Relaxed point defects in PdSr2O3 (Immm)

Each is one defect in a periodic cell, named by the atoms that it adds and removes. Nearby atoms may have rearranged, and its site needn't be the most stable one. Unless it was free, the lattice is the bulk crystal's, which may come from another functional.

One O vacancy (O26Pd9Sr18, charge +2), loosely relaxed in r2SCAN+rVV10:
53
Lattice="-5.983 -5.2594 -6.3803 -5.983 5.2594 -6.3803 5.983 -5.2594 -6.3803" pbc="T T T"
O -7.963 -3.499 -14.831
O -4 -3.498 -14.83
Sr -2.006 -8.744 -14.653
Sr -2.006 -1.771 -14.652
Sr -5.981 -5.258 -14.553
Sr -1.955 -5.258 -14.635
Sr -5.982 -1.753 -14.647
O -1.99 -6.909 -12.765
O -5.982 -3.622 -12.763
O -1.99 -3.606 -12.765
Pd -7.974 -3.449 -12.784
Pd -3.989 -3.449 -12.785
O -10.028 0.001 -12.534
O -1.935 0.001 -12.535
Sr -5.981 -5.258 -10.897
Sr -1.985 -5.258 -10.901
Sr -9.807 -1.859 -10.861
Sr -2.157 -1.857 -10.862
Sr -5.982 -1.748 -10.9
O 0.001 -7.165 -10.715
O -7.966 -3.491 -10.728
O -3.997 -3.49 -10.728
O 0 -3.349 -10.715
O -7.957 0.002 -10.722
O -4.007 0.003 -10.721
O -5.982 -5.256 -8.479
O -1.98 -1.756 -8.45
O -2.05 -5.256 -8.435
O 2.052 -5.258 -8.434
O -5.982 -1.815 -8.429
O 1.983 -1.756 -8.45
O -5.982 1.82 -8.429
Sr -3.975 -3.484 -8.273
Sr 0.003 -3.503 -8.267
Sr -4.026 0.002 -8.255
Sr -3.974 3.488 -8.272
Pd -5.982 -5.258 -6.511
Pd -2.033 -5.256 -6.395
O 0.001 -5.26 -6.391
Pd 2.037 -5.257 -6.395
Pd -5.981 -1.903 -6.381
Pd -1.99 -1.806 -6.404
Pd 1.994 -1.807 -6.404
O -3.99 -1.65 -6.385
O 0.002 -1.635 -6.381
O -3.99 1.653 -6.386
Pd -5.982 1.907 -6.381
Sr 0.001 -3.508 -4.52
Sr -3.824 -3.398 -4.481
Sr 3.827 -3.398 -4.482
Sr -3.996 0.003 -4.52
O -1.984 -1.765 -4.348
O 1.987 -1.765 -4.347

One O vacancy (O26Pd9Sr18, charge +1, atomic moments summing to 0.7 μB), loosely relaxed in r2SCAN+rVV10:
53
Lattice="-5.983 -5.2594 -6.3803 -5.983 5.2594 -6.3803 5.983 -5.2594 -6.3803" pbc="T T T"
O -7.964 -3.503 -14.834
O -3.999 -3.502 -14.834
Sr -5.982 -1.753 -14.652
Sr -1.973 -8.773 -14.637
Sr -5.982 -5.258 -14.568
Sr -1.959 -5.257 -14.638
Sr -1.973 -1.742 -14.637
O -1.992 -6.902 -12.765
O -5.982 -3.609 -12.78
O -1.992 -3.613 -12.765
Pd -7.975 -3.447 -12.787
Pd -3.988 -3.447 -12.787
O -9.983 0.001 -12.528
O -1.981 0.001 -12.529
Sr -5.982 -5.257 -10.899
Sr -1.994 -5.258 -10.897
Sr -9.836 -1.836 -10.876
Sr -2.127 -1.836 -10.876
Sr -5.982 -1.749 -10.901
O 0.001 -7.115 -10.714
O -7.969 -3.481 -10.73
O -3.994 -3.481 -10.731
O 0.001 -3.4 -10.713
O -7.929 0.002 -10.714
O -4.035 0.002 -10.714
O -5.981 -5.257 -8.498
O -1.98 -1.753 -8.454
O 1.984 -1.753 -8.453
O -2.052 -5.257 -8.437
O 2.055 -5.257 -8.437
O -5.982 -1.803 -8.432
O -5.982 1.807 -8.431
Sr -4.007 -3.514 -8.257
Sr 0.002 -3.503 -8.271
Sr -4.021 0.002 -8.257
Sr -4.007 3.518 -8.256
Pd -5.982 -5.256 -6.394
Pd -2.01 -5.256 -6.387
O 0.001 -5.26 -6.436
Pd 2.011 -5.257 -6.387
Pd -5.981 -1.868 -6.382
Pd -1.992 -1.809 -6.406
Pd 1.995 -1.809 -6.406
O -3.988 -1.642 -6.385
O 0.002 -1.648 -6.399
O -3.988 1.646 -6.385
Pd -5.982 1.872 -6.381
Sr 0.001 -3.507 -4.521
Sr -3.853 -3.42 -4.496
Sr 3.856 -3.42 -4.496
Sr -3.987 0.002 -4.516
O -1.986 -1.774 -4.35
O 1.989 -1.774 -4.35

One Sr vacancy (O27Pd9Sr17, charge -2), loosely relaxed in r2SCAN+rVV10:
53
Lattice="-5.983 -5.2594 -6.3803 -5.983 5.2594 -6.3803 5.983 -5.2594 -6.3803" pbc="T T T"
O -5.98 -5.223 -17.212
O -3.855 -7.117 -14.827
O -8.101 -3.383 -14.826
O -3.855 -3.383 -14.826
Sr -1.97 -8.778 -14.658
Sr -2.063 -5.26 -14.636
Sr -5.979 -1.862 -14.637
Sr -1.966 -1.742 -14.646
Pd -3.992 -6.973 -12.798
Pd -3.993 -3.543 -12.801
O -9.966 -0.107 -12.757
O -5.98 -0.126 -12.783
O -1.993 -0.102 -12.757
O -1.989 -7.124 -12.698
O -1.99 -3.426 -12.691
O -5.98 -3.325 -12.655
Sr -2.01 -5.264 -10.868
Sr -5.981 -1.734 -10.869
Sr -1.936 -1.726 -10.853
Sr -1.937 -8.805 -10.844
O -4.002 -6.961 -10.724
O 0.004 -6.975 -10.712
O -3.997 -3.54 -10.728
O 0.003 -3.529 -10.719
O -7.983 0.039 -10.708
O -3.976 0.038 -10.708
O -5.979 -5.226 -8.522
O -2.001 -5.214 -8.435
O 2.008 -5.214 -8.435
O -2.121 -1.857 -8.447
O -5.978 -1.69 -8.43
O -5.981 1.713 -8.431
Sr -4.005 -3.521 -8.277
Sr 0.004 -3.411 -8.273
Sr -3.912 0.001 -8.256
Sr -4.01 3.513 -8.267
Pd -5.979 -5.184 -6.45
Pd -1.99 -5.18 -6.397
Pd 1.996 -5.179 -6.397
Pd -5.979 -1.672 -6.388
Pd -1.985 -1.715 -6.417
Pd -5.98 1.682 -6.392
Pd -1.984 1.715 -6.42
O 0.003 -1.97 -6.287
O -3.987 -1.868 -6.318
O -3.986 1.828 -6.312
Sr 0.003 -0.002 -4.615
Sr -4.041 -3.547 -4.464
Sr 0.003 -3.542 -4.482
Sr -3.966 -0.005 -4.487
Sr -4.038 3.53 -4.473
O -1.974 -1.702 -4.344
O -1.979 1.719 -4.348

One Pd vacancy (O27Pd8Sr18, charge -2), loosely relaxed in r2SCAN+rVV10:
53
Lattice="-5.983 -5.2594 -6.3803 -5.983 5.2594 -6.3803 5.983 -5.2594 -6.3803" pbc="T T T"
O -3.983 -7.002 -14.806
O -3.985 -3.518 -14.805
Sr -2.045 -5.261 -14.662
Sr -1.886 -8.852 -14.613
Sr -5.984 -1.723 -14.636
Sr -1.887 -1.672 -14.613
O -1.983 -7.136 -12.759
Pd -3.98 -6.982 -12.761
Pd -0.002 -6.883 -12.76
Pd -0.001 -3.638 -12.76
Pd -3.98 -3.539 -12.76
O -1.984 -3.395 -12.764
O -5.984 -3.323 -12.76
O -9.977 -0.003 -12.76
Pd -8.014 -0.001 -12.76
Pd -3.955 -0.002 -12.761
O -1.991 -0.004 -12.761
Sr -1.886 -8.852 -10.909
Sr -2.044 -5.262 -10.858
Sr -5.985 -1.722 -10.884
Sr -1.887 -1.673 -10.91
O -3.984 -7.001 -10.715
O -0.002 -6.943 -10.714
O -0.001 -3.576 -10.714
O -3.982 -3.516 -10.715
O -8.006 0 -10.7
O -3.963 0 -10.7
O -0.002 -0.001 -10.467
O -2.022 -5.261 -8.441
O 2.019 -5.261 -8.441
O -5.984 -1.684 -8.426
O -2.004 -1.743 -8.426
O -5.984 1.683 -8.426
O -2.001 1.741 -8.426
Sr -0.001 -3.536 -8.255
Sr -3.941 -0.001 -8.283
Sr -4.098 -3.591 -8.233
Sr -0.002 0 -8.169
Sr -4.099 3.589 -8.232
O -0.001 -5.256 -6.379
O -4.003 -1.876 -6.378
O -0.002 -1.933 -6.38
Pd -2.007 -1.723 -6.381
Pd -2.005 1.72 -6.38
O -4.002 1.867 -6.383
Sr -0.001 0 -4.591
Sr -4.099 -3.593 -4.528
Sr -0.001 -3.535 -4.505
Sr -3.941 -0.002 -4.478
Sr -4.099 3.587 -4.529
O -2.002 -1.741 -4.335
O -2.004 1.744 -4.335
O -0.001 -0.001 -2.293

One interstitial O atom (O28Pd9Sr18, charge -2, atomic moments summing to 1.8 μB), loosely relaxed in r2SCAN+rVV10:
55
Lattice="-5.983 -5.2594 -6.3803 -5.983 5.2594 -6.3803 5.983 -5.2594 -6.3803" pbc="T T T"
O -3.992 -3.688 -14.942
O -3.992 -6.992 -14.793
O -7.974 -3.505 -14.794
Sr -1.974 -5.278 -14.668
Sr -1.962 -8.737 -14.648
Sr -5.817 -1.791 -14.505
Sr -2.167 -1.791 -14.505
Pd -0.011 -10.46 -12.744
O -1.986 -7.064 -12.744
Pd -3.993 -6.947 -12.744
Pd 0.008 -6.949 -12.744
Pd -3.993 -3.945 -12.745
O -6.058 -3.638 -12.745
O -1.928 -3.637 -12.745
Pd 0.006 -3.536 -12.744
O -3.992 -1.868 -12.746
O -9.975 -0.122 -12.743
Sr -5.817 -1.791 -10.985
Sr -2.169 -1.791 -10.985
Sr -1.962 -8.737 -10.84
Sr -1.974 -5.277 -10.821
O -3.993 -6.991 -10.695
O 0.034 -6.982 -10.676
O -7.973 -3.504 -10.695
O -0.012 -3.503 -10.695
O -7.961 0.016 -10.713
O -0.022 0.017 -10.713
O -3.992 0.195 -10.668
O -3.993 -3.686 -10.547
O -1.979 -5.244 -8.396
O 1.992 -5.063 -8.44
O -5.949 -1.722 -8.43
O -2.036 -1.723 -8.43
O -5.994 1.755 -8.414
Sr -0.039 -3.478 -8.268
Sr -0.027 -0.019 -8.288
Sr -3.992 -3.534 -8.198
Sr -3.993 0.035 -8.245
Sr -3.992 3.502 -8.246
Pd -1.99 -5.201 -6.364
O -0.014 -5.193 -6.365
O 3.996 -5.192 -6.364
Pd 1.991 -4.894 -6.364
O -3.993 -1.774 -6.361
O -0.016 -1.806 -6.364
Pd -2.01 -1.69 -6.364
Pd -2.008 1.723 -6.364
O -3.993 1.826 -6.364
Sr -3.992 -3.534 -4.529
Sr -0.04 -3.478 -4.46
Sr -3.993 0.035 -4.481
Sr -3.992 3.502 -4.481
Sr -0.028 -0.018 -4.441
O -2.036 -1.723 -4.297
O -0.022 0.017 -2.016

One interstitial O atom (O28Pd9Sr18, charge -1, atomic moments summing to 0.8 μB), loosely relaxed in r2SCAN+rVV10:
55
Lattice="-5.983 -5.2594 -6.3803 -5.983 5.2594 -6.3803 5.983 -5.2594 -6.3803" pbc="T T T"
O -5.99 -5.213 -17.085
O -3.992 -6.973 -14.798
O -3.992 -3.696 -14.801
Sr -1.959 -8.732 -14.652
Sr -1.961 -5.301 -14.663
Sr -5.857 -1.756 -14.499
Sr -2.128 -1.757 -14.5
Pd 0.006 -10.411 -12.745
O -1.978 -7.109 -12.744
Pd -3.992 -6.924 -12.743
Pd -3.992 -3.866 -12.745
O -6.009 -3.578 -12.743
O -1.975 -3.578 -12.744
Pd 0.007 -3.627 -12.745
O -3.993 -1.768 -12.743
O -9.975 -0.169 -12.748
Sr -5.857 -1.756 -10.987
Sr -2.126 -1.757 -10.987
Sr -1.959 -8.733 -10.837
Sr -1.959 -5.301 -10.827
O -3.992 -6.973 -10.689
O 0.049 -6.976 -10.666
O -3.992 -3.698 -10.688
O -0.007 -3.546 -10.703
O -7.978 0.047 -10.705
O -3.992 0.203 -10.684
O -5.993 -5.213 -8.404
O -1.991 -5.214 -8.404
O 1.991 -5.056 -8.423
O -5.937 -1.716 -8.44
O -2.047 -1.717 -8.44
O -5.989 1.713 -8.406
O -1.995 1.713 -8.406
Sr -3.992 -3.551 -8.259
Sr -0.042 -3.471 -8.271
Sr -3.992 0.013 -8.265
Sr -0.041 -0.041 -8.282
Sr -3.993 3.495 -8.246
Pd -2.007 -5.15 -6.365
O -0.022 -5.205 -6.362
O 4.004 -5.208 -6.363
Pd 1.991 -4.895 -6.363
O -3.993 -1.944 -6.372
O -0.023 -1.844 -6.364
Pd -5.96 -1.675 -6.363
Pd -2.026 -1.675 -6.363
Pd -2.009 1.632 -6.364
O -3.992 1.891 -6.362
Sr -3.993 -3.546 -4.471
Sr -0.042 -3.472 -4.457
Sr -3.992 0.017 -4.462
Sr -3.992 3.499 -4.482
Sr -0.043 -0.041 -4.447
O -2.052 -1.717 -4.286
O -1.995 1.713 -4.323

One interstitial O atom (O28Pd9Sr18, charge -3, atomic moments summing to 0.9 μB), loosely relaxed in r2SCAN+rVV10:
55
Lattice="-5.983 -5.2594 -6.3803 -5.983 5.2594 -6.3803 5.983 -5.2594 -6.3803" pbc="T T T"
O -5.986 -5.241 -17.071
O -3.992 -7.005 -14.815
O -3.992 -3.686 -14.829
Sr -1.979 -8.748 -14.655
Sr -1.965 -5.292 -14.642
Sr -5.802 -1.725 -14.496
Sr -2.181 -1.725 -14.496
O -1.954 -7.054 -12.743
Pd -3.993 -6.994 -12.743
Pd -3.992 -3.881 -12.745
O -6.026 -3.584 -12.745
O -1.959 -3.585 -12.744
Pd -0.001 -3.591 -12.744
O -3.992 -1.668 -12.747
O -9.975 -0.173 -12.745
Sr -5.802 -1.724 -10.995
Sr -2.183 -1.725 -10.995
Sr -1.98 -8.748 -10.832
Sr -1.965 -5.292 -10.845
O -3.992 -7.005 -10.671
O 0.044 -6.987 -10.662
O -3.993 -3.685 -10.661
O -0.02 -3.536 -10.703
O -7.981 0.019 -10.691
O -3.992 0.194 -10.522
O 1.992 -5.066 -8.588
O -5.987 -5.241 -8.416
O -1.998 -5.242 -8.416
O -5.94 -1.727 -8.447
O -2.045 -1.727 -8.447
O -6.002 1.723 -8.405
O -1.982 1.723 -8.404
Sr -3.993 -3.573 -8.255
Sr -0.022 -3.488 -8.276
Sr -0.037 -0.032 -8.261
Sr -3.993 0.006 -8.198
Sr -3.992 3.482 -8.243
Pd -5.966 -5.196 -6.363
Pd -2.018 -5.197 -6.363
O -0.083 -5.168 -6.364
O 4.064 -5.169 -6.363
Pd 1.991 -4.783 -6.365
O -3.993 -2.012 -6.366
O -0.049 -1.792 -6.364
Pd -5.953 -1.699 -6.364
Pd -2.033 -1.701 -6.364
Pd -2.001 1.668 -6.364
O -3.992 1.911 -6.361
Sr -3.992 -3.573 -4.473
Sr -0.022 -3.489 -4.452
Sr -3.992 0.005 -4.53
Sr -0.036 -0.032 -4.466
Sr -3.992 3.484 -4.482
O -2.046 -1.729 -4.282
O -1.982 1.723 -4.323

One interstitial Sr atom (O27Pd9Sr19, charge +2), loosely relaxed in r2SCAN+rVV10:
55
Lattice="-5.983 -5.2594 -6.3803 -5.983 5.2594 -6.3803 5.983 -5.2594 -6.3803" pbc="T T T"
O -5.813 -4.936 -17.086
O -3.902 -3.533 -14.775
Sr -2.012 -5.291 -14.661
Sr -5.966 -1.79 -14.699
Sr -5.938 -5.208 -14.629
Sr -2.012 -1.78 -14.546
Pd -0.016 -10.364 -12.756
O -2.014 -7.143 -12.822
Pd -4.021 -6.962 -12.831
Pd -4.005 -3.708 -12.754
Pd -0.021 -3.705 -12.755
O -5.996 -3.447 -12.836
O -9.996 -0.146 -12.83
O -5.995 -0.149 -12.829
O -2.013 -0.22 -12.461
O -2.013 -3.322 -12.442
Sr -9.697 -1.793 -10.968
Sr -6.298 -1.793 -10.966
Sr -2.014 -8.729 -10.877
Sr -2.014 -5.343 -10.872
O 0.002 -6.997 -10.785
Sr -3.33 -1.768 -10.797
Sr -0.697 -1.767 -10.789
O -4.212 -3.849 -10.705
O 0.189 -3.845 -10.707
O -7.996 0.004 -10.747
O -4.195 0.323 -10.707
O -2.02 -1.725 -8.667
O -2.012 -5.24 -8.456
O -5.973 -1.743 -8.537
O 1.948 -1.742 -8.539
O -2.012 1.696 -8.453
O 2.073 -5.284 -8.397
O -6.108 1.728 -8.396
Sr 0.051 -3.638 -8.251
Sr 3.968 -3.547 -8.274
Sr -4.073 0.053 -8.252
Sr -4.046 3.475 -8.323
Sr -4.073 -3.63 -8.247
O -4 -1.913 -6.477
O -0.029 -1.913 -6.498
Pd -2.015 -1.701 -6.521
O -4.014 1.819 -6.462
Pd -2.012 -5.188 -6.441
Pd 1.973 -5.103 -6.377
Pd -5.991 -1.701 -6.45
Pd -2.014 1.612 -6.441
Sr -3.913 -3.475 -4.516
Sr -0.112 -3.473 -4.52
Sr -3.93 -0.102 -4.514
Sr -0.097 -0.1 -4.514
O -2.011 -1.753 -4.446
O 1.949 -1.739 -4.406
O -2.015 1.683 -4.365
O -0.116 -0.022 -2.017

One interstitial Pd atom (O27Pd10Sr18, charge +2), loosely relaxed in r2SCAN+rVV10:
55
Lattice="-5.983 -5.2594 -6.3803 -5.983 5.2594 -6.3803 5.983 -5.2594 -6.3803" pbc="T T T"
O -5.877 -5.137 -17.105
O -3.996 -3.546 -14.757
Sr -2.001 -5.26 -14.631
Sr -6.02 -1.757 -14.601
Sr -1.965 -1.753 -14.603
Pd -3.994 -7.006 -12.774
O -2 -7.019 -12.756
Pd -3.993 -3.697 -12.785
O -9.976 -0.136 -12.826
O -5.999 -3.448 -12.697
O -1.988 -3.443 -12.712
O -5.999 -0.068 -12.703
O -1.988 -0.062 -12.713
Pd -3.997 -1.755 -11.314
Sr -1.926 -8.733 -10.871
Sr -1.925 -5.295 -10.871
Sr -6.59 -1.756 -10.859
Sr -1.398 -1.754 -10.864
O 0.019 -7.012 -10.718
O -3.989 -3.717 -10.742
O 0.104 -3.631 -10.725
O -8.095 0.123 -10.725
O -3.991 0.209 -10.741
O -6.05 -1.752 -8.46
O -1.935 -1.751 -8.462
O -6.01 -5.207 -8.439
O -1.974 -5.21 -8.439
O 1.986 -5.221 -8.376
O 1.988 -1.751 -8.45
O -6.009 1.7 -8.44
O -1.974 1.701 -8.44
Sr -3.993 -3.487 -8.306
Sr -0.004 -3.508 -8.252
Sr 3.982 -3.508 -8.251
Sr -3.994 -0.025 -8.306
Sr -0.003 -0.004 -8.252
Sr -3.993 3.503 -8.303
O -3.993 -1.761 -6.497
Pd -5.959 -5.108 -6.416
Pd -2.026 -5.109 -6.416
Pd 1.989 -5.072 -6.405
O -0.005 -1.771 -6.369
Pd -5.988 -1.75 -6.402
Pd -1.999 -1.748 -6.402
Pd -5.96 1.601 -6.417
Pd -2.027 1.6 -6.416
O -3.993 1.886 -6.44
Sr -3.995 -3.465 -4.506
Sr -0.076 -3.475 -4.489
Sr -3.995 -0.042 -4.507
Sr -0.075 -0.038 -4.489
Sr -3.995 3.506 -4.541
O 1.991 -1.752 -4.381
O -2.025 -1.753 -4.338
O -2.112 1.627 -4.344

One interstitial Pd atom (O27Pd10Sr18, charge +1, atomic moments summing to 1 μB), relaxed in r2SCAN+rVV10:
55
Lattice="-5.983 -5.2594 -6.3803 -5.983 5.2594 -6.3803 5.983 -5.2594 -6.3803" pbc="T T T"
O -5.87 -5.136 -17.109
O -3.994 -6.973 -14.845
O -3.993 -3.512 -14.788
Sr -5.961 -5.248 -14.637
Sr -2.026 -5.249 -14.638
Sr -5.983 -1.758 -14.599
Sr -2.004 -1.757 -14.598
Pd -3.993 -6.929 -12.776
Pd -3.993 -3.692 -12.782
O -9.977 -0.133 -12.846
O -2.004 -7.134 -12.75
O -6.002 -3.455 -12.707
O -1.985 -3.455 -12.704
O -6.002 -0.075 -12.711
O -1.986 -0.075 -12.708
Pd -3.993 -1.758 -11.11
Sr -1.944 -8.747 -10.871
Sr -1.948 -5.305 -10.869
Sr -6.59 -1.759 -10.879
Sr -1.398 -1.758 -10.878
O -3.994 -6.972 -10.746
O 0.019 -6.988 -10.718
O -3.995 -3.783 -10.74
O 0.117 -3.627 -10.725
O -8.101 0.123 -10.73
O -3.994 0.275 -10.736
O -6.079 -1.715 -8.464
O -1.906 -1.715 -8.463
O -6.019 -5.203 -8.441
O -1.969 -5.203 -8.441
O 1.99 -5.24 -8.404
O -6.019 1.708 -8.438
O -1.969 1.707 -8.439
Sr -3.993 -3.5 -8.319
Sr -3.993 -0.037 -8.317
Sr -3.993 3.499 -8.313
Sr 0.021 -3.524 -8.247
Sr 3.958 -3.523 -8.248
O -3.993 -1.844 -6.491
O -3.993 1.876 -6.462
Pd -5.963 -5.111 -6.419
Pd -2.025 -5.111 -6.42
Pd 1.989 -5.082 -6.401
O 0.001 -1.876 -6.369
Pd -5.998 -1.684 -6.409
Pd -1.988 -1.684 -6.408
Pd -5.961 1.597 -6.418
Pd -2.026 1.597 -6.418
Sr -3.993 3.507 -4.555
Sr -3.993 -3.456 -4.516
Sr -0.06 -3.488 -4.491
Sr -3.994 -0.048 -4.5
Sr -0.056 -0.046 -4.489
O -2.023 -1.729 -4.337
O -2.121 1.632 -4.345

O in place of one Sr atom (O28Pd9Sr17, charge -2), loosely relaxed in r2SCAN+rVV10:
54
Lattice="-5.983 -5.2594 -6.3803 -5.983 5.2594 -6.3803 5.983 -5.2594 -6.3803" pbc="T T T"
O -5.973 -4.707 -17.24
O -3.793 -7.16 -14.777
O -3.83 -3.379 -14.789
Sr -1.964 -8.782 -14.624
Sr -2.047 -5.262 -14.59
Sr -5.981 -1.889 -14.634
Sr -1.95 -1.731 -14.585
Pd -3.995 -6.987 -12.77
Pd -3.997 -3.56 -12.774
O -5.982 -0.145 -12.783
Pd 0.001 -6.963 -12.736
Pd 0 -3.594 -12.733
O -1.994 -3.432 -12.667
O -9.97 -0.07 -12.673
O -1.993 -0.074 -12.668
O -1.995 -7.056 -12.635
O -5.984 -3.336 -12.644
Sr -5.985 -1.742 -10.855
Sr -2.003 -5.258 -10.829
Sr -9.912 -1.758 -10.813
Sr -2.068 -1.77 -10.817
O -4.03 -6.963 -10.683
O 0.002 -6.959 -10.692
O -4.021 -3.559 -10.694
O -0.001 -3.625 -10.699
O -7.952 0.038 -10.675
O -4.013 0.035 -10.674
O -0.015 -0.692 -10.078
O -2.025 -5.216 -8.403
O 2.029 -5.216 -8.402
O -2.19 -1.904 -8.397
O -5.982 -1.725 -8.405
O -5.981 1.719 -8.398
O -2.152 1.882 -8.408
Sr 0.001 -3.339 -8.29
Sr -4.019 -3.523 -8.243
Sr -3.933 -0.001 -8.209
Sr -4.031 3.531 -8.205
Pd -1.987 -5.173 -6.375
Pd 1.99 -5.175 -6.373
Pd -5.981 -5.071 -6.43
Pd -1.986 -1.727 -6.391
Pd -1.987 1.703 -6.392
O 0.001 -1.97 -6.258
O -3.986 -1.786 -6.256
O -3.989 1.838 -6.283
Sr 0.001 -0.014 -4.589
Sr 0.002 -3.543 -4.455
Sr -3.871 -3.457 -4.423
Sr 3.881 -3.467 -4.421
Sr -3.979 0.007 -4.448
O -1.949 -1.701 -4.303
O -1.963 1.706 -4.314
O -0.002 -0.017 -2.089

O in place of one Sr atom (O28Pd9Sr17, charge -4), relaxed in r2SCAN+rVV10:
54
Lattice="-5.983 -5.2594 -6.3803 -5.983 5.2594 -6.3803 5.983 -5.2594 -6.3803" pbc="T T T"
Sr -7.761 -3.67 -17.086
Sr -4.218 -3.692 -17.079
O -5.994 -3.941 -15.692
O -3.543 -3.338 -14.752
Sr -5.985 -1.958 -14.676
Sr -1.905 -1.695 -14.692
Sr -1.939 -8.796 -14.612
Sr -2.043 -5.278 -14.602
Pd -3.98 -6.994 -12.79
Pd -8.019 -3.45 -12.779
Pd -3.95 -3.451 -12.781
Pd -7.968 -0.09 -12.76
Pd -3.994 -0.086 -12.758
Pd 0.005 -3.506 -12.731
O -9.96 -0.002 -12.743
O -1.982 -7.177 -12.645
O -1.973 -3.631 -12.561
O -5.984 -3.289 -12.619
Sr -5.985 -5.217 -11.077
O 0.004 -0.38 -11.019
O -0.005 -6.768 -10.755
Sr -2.028 -5.327 -10.825
Sr -1.983 -1.789 -10.821
Sr -5.98 -1.709 -10.845
O -4.049 -6.94 -10.734
O -7.933 -3.515 -10.694
O -4.034 -3.516 -10.694
O 0.002 -3.529 -10.679
O -7.975 -0.071 -10.677
O -3.988 -0.066 -10.677
O -5.986 -5.208 -8.648
O -2.017 -5.286 -8.415
O 2.022 -5.286 -8.411
O -2.169 -1.915 -8.423
O 2.165 -1.909 -8.43
O -5.976 -1.74 -8.422
O -5.98 1.736 -8.409
O -2.446 1.927 -8.369
Sr 0.001 -3.426 -8.252
Sr -4.079 3.57 -8.322
Sr -4.042 -3.542 -8.23
Sr -3.933 -0.022 -8.222
Pd -5.982 5.044 -6.56
O 3.981 -5.242 -6.361
Pd -2.006 -1.744 -6.402
Pd -5.979 -1.648 -6.376
O 0.002 -5.065 -6.334
O -0.001 -1.943 -6.319
O -3.999 -1.948 -6.243
O -4.006 1.573 -6.183
Sr 0 -3.493 -4.477
Sr -3.994 3.451 -4.451
Sr -3.952 -0.091 -4.434
O -1.926 -1.685 -4.347

O in place of one Sr atom (O28Pd9Sr17, charge -3, atomic moments summing to 0.9 μB), loosely relaxed in r2SCAN+rVV10:
54
Lattice="-5.983 -5.2594 -6.3803 -5.983 5.2594 -6.3803 5.983 -5.2594 -6.3803" pbc="T T T"
O -6 -4.186 -15.883
O -3.659 -3.309 -14.757
Sr -5.985 -2.055 -14.719
Sr -1.923 -1.702 -14.668
Sr -1.95 -8.783 -14.612
Sr -2.057 -5.266 -14.594
Pd -3.987 -6.987 -12.782
Pd -8.011 -3.438 -12.761
Pd -3.955 -3.438 -12.762
Pd -7.965 -0.102 -12.763
Pd -3.997 -0.101 -12.761
O -1.988 -7.154 -12.651
Pd 0.002 -6.915 -12.75
Pd 0.003 -3.479 -12.731
O -1.975 -3.64 -12.596
O -5.983 -3.323 -12.624
Sr -5.984 -5.232 -11.039
O 0.011 -0.397 -10.961
Sr -2.013 -5.315 -10.821
Sr -1.993 -1.793 -10.812
Sr -5.981 -1.715 -10.843
Sr -10.057 1.631 -10.776
O -4.03 -6.962 -10.716
O -0.002 -6.817 -10.735
O -7.941 -3.517 -10.688
O -4.023 -3.515 -10.689
O 0.002 -3.516 -10.684
O -7.978 -0.056 -10.679
O -3.986 -0.053 -10.678
O -5.984 -5.219 -8.574
O -2.005 -5.301 -8.41
O 2.01 -5.302 -8.407
O -2.154 -1.898 -8.418
O 2.154 -1.896 -8.421
O -5.98 -1.722 -8.414
O -5.981 1.757 -8.404
O -2.328 1.955 -8.374
Sr -4.061 3.559 -8.291
Sr -4.03 -3.526 -8.233
Sr 0.002 -3.432 -8.245
Sr -3.921 -0.01 -8.214
Pd -5.981 5.112 -6.504
O -3.981 -5.218 -6.361
O 3.985 -5.211 -6.355
Pd -1.998 -1.732 -6.398
O 0.002 -5.1 -6.346
O -3.995 -1.91 -6.261
O -0.001 -1.947 -6.293
O -4.005 1.595 -6.217
Sr -0.002 -3.512 -4.472
Sr 4.055 -3.611 -4.402
Sr -3.968 -0.067 -4.436
Sr -3.98 3.454 -4.436
O -1.95 -1.705 -4.333

O in place of one Pd atom (O28Pd8Sr18, charge -2), loosely relaxed in r2SCAN+rVV10:
54
Lattice="-5.983 -5.2594 -6.3803 -5.983 5.2594 -6.3803 5.983 -5.2594 -6.3803" pbc="T T T"
O -5.934 -5.272 -16.582
O -3.979 -7.007 -14.822
O -3.983 -3.519 -14.821
Sr -2.044 -5.263 -14.694
Sr -5.984 -1.735 -14.676
Sr -1.9 -1.673 -14.648
Sr -5.98 -5.259 -14.393
O -1.979 -7.145 -12.788
Pd -3.971 -7.003 -12.779
Pd -3.971 -3.521 -12.778
O -1.98 -3.382 -12.791
O -5.983 -3.326 -12.752
O -0.029 0.01 -11.672
Sr -10.054 -1.672 -10.96
Sr -1.902 -1.662 -10.963
Sr -2.03 -5.263 -10.892
Sr -5.982 -1.706 -10.911
O 0 -6.972 -10.753
O 0.001 -3.552 -10.754
O -3.964 -7.017 -10.738
O -3.963 -3.506 -10.738
O -7.995 -0.003 -10.734
O -3.97 -0.002 -10.74
O -2.001 -5.262 -8.498
O 1.989 -5.262 -8.504
O -5.984 -1.684 -8.46
O -5.985 1.68 -8.461
O -1.996 -1.737 -8.447
O -1.991 1.73 -8.446
Sr -4.089 -3.595 -8.263
Sr 4.084 -3.592 -8.267
Sr -0.002 -3.525 -8.297
Sr -3.94 -0.003 -8.318
Sr -4.09 3.588 -8.264
O 3.898 -5.264 -6.46
O -3.911 -5.265 -6.442
Pd -1.993 -5.263 -6.438
O -0.005 -5.256 -6.443
Pd 1.983 -5.262 -6.445
O -4.003 -1.882 -6.415
O 0 -1.931 -6.375
Pd -2.011 -1.739 -6.403
Pd -5.983 -1.632 -6.417
Pd -5.983 1.625 -6.418
Pd -2.01 1.735 -6.402
O -4.002 1.87 -6.422
Sr -4.075 -3.599 -4.578
Sr 4.08 -3.604 -4.582
Sr 0 -0.002 -4.595
Sr 0 -3.553 -4.532
Sr -3.957 -0.005 -4.516
O -2.021 -1.758 -4.362
O -2.024 1.754 -4.362
O -0.002 -0.002 -2.314
